Relaxed crystal structures

Ba4Ta2WO12 (R-3m), relaxed in r2SCAN:
{"group": "R-3m", "cell": {"a": 5.787, "c": 28.335}, "sites": [["Ba", "6c", 0, 0, 0.1375], ["Ba", "6c", 0, 0, 0.2878], ["W", "3a", 0, 0, 0], ["Ta", "6c", 0, 0, 0.4223], ["O", "18h", 0.4966, 0.5034, 0.1191], ["O", "18h", 0.5067, 0.4933, 0.295]]}

Ba2Mg2WSb2O12 (P312), relaxed in r2SCAN:
{"group": "P312", "cell": {"a": 5.257, "c": 12.126}, "sites": [["Sb", "1c", "1/3", "2/3", 0], ["Sb", "1e", "2/3", "1/3", 0], ["Mg", "1b", 0, 0, 0.5], ["W", "1d", "1/3", "2/3", 0.5], ["Mg", "1f", "2/3", "1/3", 0.5], ["Ba", "2g", 0, 0, 0.242], ["O", "6l", 0.3828, 0, 0.0929], ["O", "6l", 0.6461, -0.0266, 0.4137]]}

K2LiWSb3O12 (P312), relaxed in r2SCAN:
{"group": "P312", "cell": {"a": 5.282, "c": 12.152}, "sites": [["W", "1c", "1/3", "2/3", 0], ["Sb", "1e", "2/3", "1/3", 0], ["Li", "1b", 0, 0, 0.5], ["Sb", "1d", "1/3", "2/3", 0.5], ["Sb", "1f", "2/3", "1/3", 0.5], ["K", "2g", 0, 0, 0.242], ["O", "6l", 0.3901, -0.0088, 0.0901], ["O", "6l", 0.6443, 0, 0.4136]]}

Ba2Mg2WSb2O12 (C2/m), relaxed in r2SCAN:
{"group": "C2/m", "cell": {"a": 5.253, "b": 9.173, "c": 12.177, "beta": 96.84}, "sites": [["Sb", "4g", 0, 0.3338, 0], ["W", "2d", 0, 0.5, 0.5], ["Mg", "4h", 0, 0.1702, 0.5], ["Ba", "4i", 0.0636, 0, 0.242], ["O", "4i", 0.4097, 0, 0.0932], ["O", "8j", 0.8343, 0.1923, 0.0931], ["O", "4i", 0.7872, 0, 0.414], ["O", "8j", 0.3184, 0.152, 0.4134]]}

Ca2Mg2WSb2O12 (C2/m), relaxed in r2SCAN:
{"group": "C2/m", "cell": {"a": 5.181, "b": 9.151, "c": 10.585, "beta": 97.98}, "sites": [["Sb", "4g", 0, 0.3344, 0], ["W", "2d", 0, 0.5, 0.5], ["Mg", "4h", 0, 0.1715, 0.5], ["Ca", "4i", 0.0634, 0, 0.2383], ["O", "4i", 0.398, 0, 0.1044], ["O", "8j", 0.8463, 0.1856, 0.1049], ["O", "4i", 0.7872, 0, 0.3997], ["O", "8j", 0.3098, 0.1503, 0.3998]]}

Ba2La2MgW2O12 (R-3), relaxed in r2SCAN:
{"group": "R-3", "cell": {"a": 5.676, "c": 27.545}, "sites": [["Ba", "6c", 0, 0, 0.1342], ["La", "6c", 0, 0, 0.2926], ["Mg", "3a", 0, 0, 0], ["W", "6c", 0, 0, 0.4178], ["O", "18f", 0.0075, 0.4675, 0.1171], ["O", "18f", 0.0248, 0.4502, 0.295]]}
